Relaxed structures: Fm-3m LiCl(100) on I-42d AgAlS2(103)

9 cells of LiCl(100) on 2 of AgAlS2(103), with [011] along [3-1-1]; the film is strained by +2.2% and −4.1% in the plane and +0.8% along its normal. The learned potential PET-MAD placed the film on the substrate, for up to three pairs of terminations. DFT then relaxed up to 6 Å on each side of the interface, with the rest of the substrate held and the rest of the film rigid, and the same atoms of each slab alone.

The interface (28 Ag, 28 Al, 72 Cl, 72 Li and 56 S atoms), relaxed in r2SCAN+rVV10:
256
Lattice="2.8537 9.9851 0 -11.415 0 0 0 0 56" pbc="T T F"
S -6.613 2.628 7.595
S -0.905 2.628 7.595
S -4.291 8.482 8.026
S 1.417 8.482 8.026
Ag -8.413 3.987 8.261
Ag -2.705 3.987 8.261
Ag -8.025 0.79 8.57
Ag -2.318 0.79 8.57
Al -5.241 7.095 9.313
Al 0.466 7.095 9.313
S -4.559 4.982 9.381
S 1.149 4.982 9.381
Al -5.757 3.003 9.571
Al -0.05 3.003 9.571
S -10.015 1.317 10.125
S -4.308 1.317 10.125
Ag -3.094 9.203 10.126
Ag 2.613 9.203 10.126
S -6.902 7.44 10.758
S -1.195 7.44 10.758
Ag -8.46 5.45 11.175
Ag -2.752 5.45 11.175
S -7.102 3.328 11.392
S -1.394 3.328 11.392
Al -8.594 1.688 11.838
Al -2.887 1.688 11.838
S -4.497 9.811 12.219
S 1.21 9.811 12.219
Al -5.707 7.956 12.611
Al 0 7.956 12.611
S -4.281 6.265 13.092
S 1.427 6.265 13.092
Ag -5.707 4.165 13.33
Ag 0 4.165 13.33
S -9.736 2.28 13.697
S -4.029 2.28 13.697
Ag -5.707 0.396 14.064
Ag 0 0.396 14.064
S -7.134 8.281 14.302
S -1.427 8.281 14.302
Al -8.561 6.612 14.799
Al -2.854 6.612 14.799
S -7.386 4.727 15.166
S -1.679 4.727 15.166
Al -8.561 2.843 15.533
Al -2.854 2.843 15.533
S -7.134 1.174 16.03
S -1.427 1.174 16.03
Ag -5.707 9.059 16.267
Ag 0 9.059 16.267
S -4.029 7.174 16.634
S 1.678 7.174 16.634
Ag -5.708 5.289 17.002
Ag 0 5.289 17.002
S -9.988 3.189 17.239
S -4.281 3.189 17.239
Al -5.707 1.52 17.736
Al 0 1.52 17.736
S -7.386 9.621 18.103
S -1.679 9.621 18.103
Al -8.561 7.736 18.47
Al -2.854 7.736 18.47
S -7.134 6.067 18.967
S -1.427 6.067 18.967
Ag -8.561 3.967 19.205
Ag -2.854 3.967 19.205
S -6.883 2.083 19.572
S -1.175 2.083 19.572
Ag -8.561 0.198 19.939
Ag -2.854 0.198 19.939
S -4.281 8.083 20.177
S 1.427 8.083 20.177
Al -5.708 6.414 20.673
Al 0 6.414 20.673
S -4.532 4.529 21.041
S 1.175 4.529 21.041
Al -5.707 2.645 21.408
Al 0 2.645 21.408
S -9.988 0.976 21.904
S -4.281 0.976 21.904
Ag -8.57 8.853 22.161
Ag -2.876 8.856 22.163
S -6.839 7.003 22.545
S -1.177 6.986 22.519
Ag -2.854 5.099 22.882
Ag -8.595 5.174 22.932
S -7.164 3.027 23.08
S -1.419 2.992 23.132
Al -8.539 1.309 23.591
Al -2.873 1.323 23.596
S 1.164 9.426 23.986
S -4.436 9.481 24.062
Al -5.661 7.633 24.397
Al -0.069 7.586 24.403
S 1.272 5.772 24.863
S -4.256 5.909 24.862
Ag -5.852 3.938 25.075
S -4.127 2.018 25.331
Ag -0.182 3.625 25.298
S -9.73 1.858 25.398
Al -8.228 6.009 25.914
Ag -0.139 0.121 25.987
S -7.164 7.916 26.061
Ag -2.757 9.957 26.127
S -1.346 7.858 26.213
Al -2.788 6.195 26.549
Al -2.519 2.329 26.819
S -7.363 4.369 27.058
Al -8.413 2.349 27.166
S -1.675 4.327 27.212
S -1.886 0.54 27.779
S -6.983 0.933 27.986
Cl -3.824 6.726 28.434
Cl -10.063 2.491 28.606
Li -4.651 8.898 29.161
Li -0.116 0.586 29.379
Li -6.03 1.945 30.02
Cl -4.202 3.469 30.167
Li -2.844 0.972 30.315
Cl -6.534 7.874 30.276
Li -1.933 4.322 30.422
Li -5.706 5.529 30.352
Cl 0.046 5.701 30.365
Cl -2.127 9.756 30.42
Cl -7.84 4.534 30.479
Li -10.108 3.711 30.641
Li -8.737 6.804 30.633
Li -0.674 7.92 30.636
Cl 1.436 8.873 30.591
Cl -0.862 2.314 30.762
Cl -6.45 2.223 32.818
Li -5.151 0.017 32.93
Li -4.21 3.345 32.908
Li -7.662 4.463 32.941
Cl -5.416 5.6 32.884
Li -6.664 7.905 32.862
Cl -9.91 3.389 33.036
Cl -2.068 4.57 32.983
Li 0.209 5.618 33.016
Cl -8.906 6.701 33.049
Cl -1.01 7.788 33.046
Cl -10.753 0.068 33.093
Cl -2.975 1.148 33.06
Li -0.699 2.174 33.117
Cl -4.468 8.907 33.058
Li 1.313 8.966 33.054
Li -8.583 1.085 33.224
Li -3.269 6.745 33.244
Li -10.84 0.05 35.594
Cl -5.133 0.05 35.594
Cl -8.621 1.159 35.594
Li -2.913 1.159 35.594
Li -6.401 2.269 35.594
Cl -0.694 2.269 35.594
Li -9.889 3.378 35.594
Cl -4.181 3.378 35.594
Cl -7.669 4.488 35.594
Li -1.962 4.488 35.594
Li -5.45 5.597 35.594
Cl 0.258 5.597 35.594
Li -8.938 6.707 35.594
Cl -3.23 6.707 35.594
Cl -6.718 7.816 35.594
Li -1.011 7.816 35.594
Li -4.499 8.925 35.594
Cl 1.209 8.925 35.594
Cl -10.84 0.05 38.156
Li -5.133 0.05 38.156
Li -8.621 1.159 38.156
Cl -2.913 1.159 38.156
Cl -6.401 2.269 38.156
Li -0.694 2.269 38.156
Cl -9.889 3.378 38.156
Li -4.181 3.378 38.156
Li -7.669 4.488 38.156
Cl -1.962 4.488 38.156
Cl -5.45 5.597 38.156
Li 0.258 5.597 38.156
Cl -8.938 6.707 38.156
Li -3.23 6.707 38.156
Li -6.718 7.816 38.156
Cl -1.011 7.816 38.156
Cl -4.499 8.925 38.156
Li 1.209 8.925 38.156
Li -10.84 0.05 40.717
Cl -5.133 0.05 40.717
Cl -8.621 1.159 40.717
Li -2.913 1.159 40.717
Li -6.401 2.269 40.717
Cl -0.694 2.269 40.717
Li -9.889 3.378 40.717
Cl -4.181 3.378 40.717
Cl -7.669 4.488 40.717
Li -1.962 4.488 40.717
Li -5.45 5.597 40.717
Cl 0.258 5.597 40.717
Li -8.938 6.707 40.717
Cl -3.23 6.707 40.717
Cl -6.718 7.816 40.717
Li -1.011 7.816 40.717
Li -4.499 8.925 40.717
Cl 1.209 8.925 40.717
Cl -10.84 0.05 43.279
Li -5.133 0.05 43.279
Li -8.621 1.159 43.279
Cl -2.913 1.159 43.279
Cl -6.401 2.269 43.279
Li -0.694 2.269 43.279
Cl -9.889 3.378 43.279
Li -4.181 3.378 43.279
Li -7.669 4.488 43.279
Cl -1.962 4.488 43.279
Cl -5.45 5.597 43.279
Li 0.258 5.597 43.279
Cl -8.938 6.707 43.279
Li -3.23 6.707 43.279
Li -6.718 7.816 43.279
Cl -1.011 7.816 43.279
Cl -4.499 8.925 43.279
Li 1.209 8.925 43.279
Cl -5.133 0.049 45.812
Cl -8.621 1.159 45.812
Cl -0.694 2.268 45.812
Cl -4.181 3.378 45.812
Cl -7.669 4.487 45.812
Cl 0.258 5.597 45.812
Cl -3.23 6.706 45.812
Cl -6.718 7.816 45.812
Cl 1.209 8.925 45.812
Li -10.834 0.056 45.879
Li -2.907 1.165 45.879
Li -6.395 2.275 45.879
Li -9.883 3.384 45.879
Li -1.956 4.494 45.879
Li -5.444 5.603 45.879
Li -8.932 6.712 45.879
Li -1.005 7.822 45.879
Li -4.492 8.931 45.879
Li -5.132 0.054 48.25
Li -8.62 1.163 48.25
Li -0.693 2.273 48.25
Li -4.181 3.382 48.25
Li -7.668 4.492 48.25
Li 0.259 5.601 48.25
Li -3.229 6.71 48.25
Li -6.717 7.82 48.25
Li 1.21 8.929 48.25
Cl -10.839 0.049 48.431
Cl -2.912 1.158 48.431
Cl -6.4 2.268 48.431
Cl -9.887 3.377 48.431
Cl -1.96 4.487 48.431
Cl -5.448 5.596 48.431
Cl -8.936 6.705 48.431
Cl -1.009 7.815 48.431
Cl -4.497 8.925 48.431

The strained slab of Fm-3m LiCl(100) alone (72 Cl and 72 Li atoms), relaxed in r2SCAN+rVV10:
144
Lattice="2.8537 9.9851 0 -11.415 0 0 0 0 32" pbc="T T F"
Cl -5.139 0.045 7.003
Cl -8.625 1.151 7.005
Cl -0.705 2.262 7.003
Cl -4.189 3.372 7.007
Cl -7.674 4.486 7.005
Cl 0.249 5.59 7.006
Cl -3.235 6.701 7.014
Cl -6.724 7.811 7.011
Cl 1.203 8.917 7.008
Li -10.851 0.054 7.195
Li -2.928 1.168 7.196
Li -6.406 2.267 7.194
Li -9.892 3.373 7.188
Li -1.964 4.488 7.196
Li -5.462 5.595 7.198
Li -8.948 6.708 7.196
Li -1.013 7.815 7.198
Li -4.497 8.906 7.201
Li -5.142 0.052 9.548
Li -8.628 1.162 9.533
Li -0.702 2.268 9.547
Li -4.189 3.38 9.545
Li -7.678 4.489 9.544
Li 0.253 5.592 9.544
Li -6.725 7.819 9.546
Cl -10.845 0.049 9.624
Cl -2.922 1.155 9.625
Cl -6.408 2.266 9.623
Cl -9.895 3.373 9.623
Cl -1.968 4.483 9.625
Cl -5.456 5.593 9.627
Cl -8.943 6.703 9.626
Li -3.236 6.708 9.553
Cl -1.017 7.812 9.626
Cl -4.505 8.923 9.623
Li 1.201 8.926 9.551
Li -10.847 0.046 12.161
Cl -5.139 0.046 12.161
Cl -8.627 1.155 12.161
Li -2.92 1.155 12.161
Li -6.408 2.265 12.161
Cl -0.7 2.265 12.161
Li -9.896 3.374 12.161
Cl -4.188 3.374 12.161
Cl -7.676 4.484 12.161
Li -1.968 4.484 12.161
Li -5.457 5.593 12.161
Cl 0.251 5.593 12.161
Li -8.944 6.703 12.161
Cl -3.237 6.703 12.161
Cl -6.725 7.812 12.161
Li -1.017 7.812 12.161
Li -4.505 8.922 12.161
Cl 1.202 8.922 12.161
Cl -10.847 0.046 14.722
Li -5.139 0.046 14.722
Li -8.627 1.155 14.722
Cl -2.92 1.155 14.722
Cl -6.408 2.265 14.722
Li -0.7 2.265 14.722
Cl -9.896 3.374 14.722
Li -4.188 3.374 14.722
Li -7.676 4.484 14.722
Cl -1.968 4.484 14.722
Cl -5.457 5.593 14.722
Li 0.251 5.593 14.722
Cl -8.944 6.703 14.722
Li -3.237 6.703 14.722
Li -6.725 7.812 14.722
Cl -1.017 7.812 14.722
Cl -4.505 8.922 14.722
Li 1.202 8.922 14.722
Li -10.847 0.046 17.284
Cl -5.139 0.046 17.284
Cl -8.627 1.155 17.284
Li -2.92 1.155 17.284
Li -6.408 2.265 17.284
Cl -0.7 2.265 17.284
Li -9.896 3.374 17.284
Cl -4.188 3.374 17.284
Cl -7.676 4.484 17.284
Li -1.968 4.484 17.284
Li -5.457 5.593 17.284
Cl 0.251 5.593 17.284
Li -8.944 6.703 17.284
Cl -3.237 6.703 17.284
Cl -6.725 7.812 17.284
Li -1.017 7.812 17.284
Li -4.505 8.922 17.284
Cl 1.202 8.922 17.284
Cl -10.847 0.046 19.846
Li -5.139 0.046 19.846
Li -8.627 1.155 19.846
Cl -2.92 1.155 19.846
Cl -6.408 2.265 19.846
Li -0.7 2.265 19.846
Cl -9.896 3.374 19.846
Li -4.188 3.374 19.846
Li -7.676 4.484 19.846
Cl -1.968 4.484 19.846
Cl -5.457 5.593 19.846
Li 0.251 5.593 19.846
Cl -8.944 6.703 19.846
Li -3.237 6.703 19.846
Li -6.725 7.812 19.846
Cl -1.017 7.812 19.846
Cl -4.505 8.922 19.846
Li 1.202 8.922 19.846
Cl -5.139 0.045 22.378
Li -10.841 0.052 22.446
Cl -8.627 1.155 22.378
Li -2.914 1.161 22.446
Li -6.402 2.271 22.446
Cl -0.7 2.264 22.378
Li -9.89 3.38 22.446
Cl -4.188 3.374 22.378
Cl -7.676 4.483 22.378
Li -1.963 4.49 22.446
Li -5.45 5.599 22.446
Cl 0.251 5.593 22.378
Li -8.938 6.709 22.446
Cl -3.237 6.702 22.378
Cl -6.725 7.812 22.378
Li -1.011 7.818 22.446
Li -4.499 8.928 22.446
Cl 1.202 8.921 22.378
Li -5.138 0.05 24.817
Li -8.626 1.159 24.817
Li -0.699 2.269 24.817
Li -4.187 3.378 24.817
Li -7.675 4.488 24.817
Li 0.252 5.597 24.817
Li -3.236 6.707 24.817
Li -6.724 7.816 24.817
Li 1.203 8.926 24.817
Cl -10.845 0.045 24.997
Cl -2.918 1.154 24.997
Cl -6.406 2.264 24.997
Cl -9.894 3.373 24.997
Cl -1.967 4.483 24.997
Cl -5.455 5.592 24.997
Cl -8.943 6.702 24.997
Cl -1.016 7.811 24.997
Cl -4.504 8.921 24.997

The interface (28 Ag, 28 Al, 72 Cl, 72 Li and 56 S atoms), relaxed in r2SCAN+rVV10:
256
Lattice="2.8537 9.9851 0 -11.415 0 0 0 0 56" pbc="T T F"
S -9.988 3.585 7.408
S -4.28 3.585 7.408
S -10.266 0.005 8.413
S -4.559 0.005 8.413
Al -5.205 2.16 8.621
Al 0.502 2.16 8.621
Ag -8.879 4.278 9.457
Ag -3.171 4.278 9.457
S -7.215 6.455 9.547
S -1.508 6.455 9.547
Al -8.249 8.375 9.64
Al -2.542 8.375 9.64
S -6.874 2.518 10.095
S -1.166 2.518 10.095
Ag -8.707 0.746 10.302
Ag -2.999 0.746 10.302
S -4.445 8.58 10.734
S 1.262 8.58 10.734
Al -5.741 6.737 11.196
Al -0.033 6.737 11.196
S -4.491 4.922 11.595
S 1.216 4.922 11.595
Al -5.73 3.061 11.94
Al -0.022 3.061 11.94
S -9.996 1.375 12.432
S -4.289 1.375 12.432
Ag -8.563 9.237 12.623
Ag -2.856 9.237 12.623
S -6.89 7.368 13.058
S -1.183 7.368 13.058
Ag -8.561 5.487 13.423
Ag -2.854 5.487 13.423
S -7.134 3.387 13.661
S -1.427 3.387 13.661
Al -8.561 1.718 14.157
Al -2.854 1.718 14.157
S -4.532 9.819 14.524
S 1.175 9.819 14.524
Al -5.707 7.934 14.892
Al 0 7.934 14.892
S -4.281 6.265 15.388
S 1.427 6.265 15.388
Ag -5.707 4.165 15.626
Ag 0 4.165 15.626
S -9.736 2.28 15.993
S -4.029 2.28 15.993
Ag -5.707 0.396 16.36
Ag 0 0.396 16.36
S -7.134 8.281 16.598
S -1.427 8.281 16.598
Al -8.561 6.612 17.095
Al -2.854 6.612 17.095
S -7.386 4.727 17.462
S -1.679 4.727 17.462
Al -8.561 2.843 17.829
Al -2.854 2.843 17.829
S -7.134 1.174 18.326
S -1.427 1.174 18.326
Ag -5.707 9.059 18.563
Ag 0 9.059 18.563
S -4.029 7.174 18.93
S 1.678 7.174 18.93
Ag -5.708 5.289 19.298
Ag 0 5.289 19.298
S -9.988 3.189 19.535
S -4.281 3.189 19.535
Al -5.707 1.52 20.032
Al 0 1.52 20.032
S -7.386 9.621 20.399
S -1.679 9.621 20.399
Al -8.561 7.736 20.766
Al -2.854 7.736 20.766
S -7.134 6.067 21.263
S -1.427 6.067 21.263
Ag -8.561 3.967 21.501
Ag -2.854 3.967 21.501
S -6.883 2.083 21.868
S -1.175 2.083 21.868
Ag -8.561 0.198 22.235
Ag -2.854 0.198 22.235
S -4.281 8.083 22.473
S 1.427 8.083 22.473
Al -5.703 6.388 22.951
Al -0.007 6.405 22.963
S -4.509 4.523 23.354
S 1.212 4.553 23.355
Al -5.74 2.653 23.73
Al -0.004 2.675 23.704
S -4.322 0.942 24.15
S -9.951 1.027 24.199
Ag -8.473 8.9 24.366
Ag -2.945 8.872 24.552
S -6.889 6.933 24.804
S -1.161 6.976 24.836
S -1.491 3.054 25.352
Ag -8.746 5.067 25.445
Ag -3.054 5.15 25.422
S -7.129 3.024 25.476
Al -2.899 1.32 25.866
Al -8.649 1.398 26.023
Al -5.264 7.329 26.25
S 1.26 9.438 26.225
Al 0.502 7.361 26.26
S -4.594 9.437 26.43
Ag -5.165 3.636 27.01
Ag 0.328 3.777 26.954
S -4.26 5.922 27.489
S 1.489 5.937 27.494
Ag -5.502 0.132 27.737
S -3.727 1.756 27.83
Ag -0.262 0.696 27.858
S -9.62 1.963 27.891
Cl -2.523 8.92 30.293
Cl -0.921 1.087 30.503
Li -9.968 2.205 30.481
Cl 0.005 4.418 30.548
Cl -7.822 3.371 30.642
Li -9.201 5.591 30.555
Cl -6.936 6.678 30.556
Cl 0.96 7.814 30.59
Li -3.19 0.083 30.686
Cl -3.421 5.549 30.742
Li -1.192 6.611 30.741
Li -4.711 7.75 30.718
Cl -5.949 9.947 30.671
Li -6.675 1.189 30.849
Li -2.24 3.351 30.765
Li -5.652 4.482 30.827
Li -8.175 8.828 30.813
Cl -4.465 2.269 30.885
Li -7.919 3.371 33.148
Li 0.071 4.414 33.107
Li -6.946 6.663 33.149
Li 0.98 7.774 33.131
Li -8.847 0.02 33.163
Li -0.9 1.128 33.212
Cl -10.111 2.222 33.172
Cl -2.142 3.324 33.244
Cl -9.174 5.572 33.172
Li -3.441 5.557 33.196
Cl -1.233 6.691 33.205
Cl -4.696 7.784 33.205
Cl -8.216 8.888 33.226
Cl -0.284 9.984 33.196
Cl -6.628 1.098 33.269
Li -4.41 2.249 33.264
Cl -5.694 4.484 33.281
Li -2.496 8.89 33.284
Cl -8.84 0.014 35.773
Li -3.133 0.014 35.773
Li -6.621 1.123 35.773
Cl -0.913 1.123 35.773
Li -10.109 2.233 35.773
Cl -4.401 2.233 35.773
Cl -7.889 3.342 35.773
Li -2.182 3.342 35.773
Li -5.67 4.452 35.773
Cl 0.038 4.452 35.773
Li -9.157 5.561 35.773
Cl -3.45 5.561 35.773
Cl -6.938 6.671 35.773
Li -1.23 6.671 35.773
Li -4.718 7.78 35.773
Cl 0.989 7.78 35.773
Li -8.206 8.89 35.773
Cl -2.499 8.89 35.773
Li -8.84 0.014 38.335
Cl -3.133 0.014 38.335
Cl -6.621 1.123 38.335
Li -0.913 1.123 38.335
Cl -10.109 2.233 38.335
Li -4.401 2.233 38.335
Li -7.889 3.342 38.335
Cl -2.182 3.342 38.335
Cl -5.67 4.452 38.335
Li 0.038 4.452 38.335
Cl -9.157 5.561 38.335
Li -3.45 5.561 38.335
Li -6.938 6.671 38.335
Cl -1.23 6.671 38.335
Cl -4.718 7.78 38.335
Li 0.989 7.78 38.335
Cl -8.206 8.89 38.335
Li -2.499 8.89 38.335
Cl -8.84 0.014 40.896
Li -3.133 0.014 40.896
Li -6.621 1.123 40.896
Cl -0.913 1.123 40.896
Li -10.109 2.233 40.896
Cl -4.401 2.233 40.896
Cl -7.889 3.342 40.896
Li -2.182 3.342 40.896
Li -5.67 4.452 40.896
Cl 0.038 4.452 40.896
Li -9.157 5.561 40.896
Cl -3.45 5.561 40.896
Cl -6.938 6.671 40.896
Li -1.23 6.671 40.896
Li -4.718 7.78 40.896
Cl 0.989 7.78 40.896
Li -8.206 8.89 40.896
Cl -2.499 8.89 40.896
Li -8.84 0.014 43.458
Cl -3.133 0.014 43.458
Cl -6.621 1.123 43.458
Li -0.913 1.123 43.458
Cl -10.109 2.233 43.458
Li -4.401 2.233 43.458
Li -7.889 3.342 43.458
Cl -2.182 3.342 43.458
Cl -5.67 4.452 43.458
Li 0.038 4.452 43.458
Cl -9.157 5.561 43.458
Li -3.45 5.561 43.458
Li -6.938 6.671 43.458
Cl -1.23 6.671 43.458
Cl -4.718 7.78 43.458
Li 0.989 7.78 43.458
Cl -8.206 8.89 43.458
Li -2.499 8.89 43.458
Cl -8.84 0.014 45.991
Cl -0.913 1.123 45.991
Cl -4.401 2.232 45.991
Cl -7.889 3.342 45.991
Cl 0.038 4.451 45.991
Cl -3.45 5.561 45.991
Cl -6.938 6.67 45.991
Cl 0.989 7.78 45.991
Cl -2.499 8.889 45.991
Li -3.127 0.02 46.058
Li -6.615 1.129 46.058
Li -10.103 2.239 46.058
Li -2.175 3.348 46.058
Li -5.663 4.458 46.058
Li -9.151 5.567 46.058
Li -1.224 6.677 46.058
Li -4.712 7.786 46.058
Li -8.2 8.896 46.058
Li -8.839 0.018 48.429
Li -0.912 1.127 48.429
Li -4.4 2.237 48.429
Li -7.888 3.346 48.429
Li 0.039 4.456 48.429
Li -3.449 5.565 48.429
Li -6.937 6.675 48.429
Li 0.99 7.784 48.429
Li -2.498 8.893 48.429
Cl -3.131 0.013 48.609
Cl -6.619 1.122 48.609
Cl -10.107 2.232 48.609
Cl -2.18 3.341 48.609
Cl -5.668 4.451 48.609
Cl -9.156 5.56 48.609
Cl -1.229 6.67 48.609
Cl -4.717 7.779 48.609
Cl -8.205 8.889 48.609
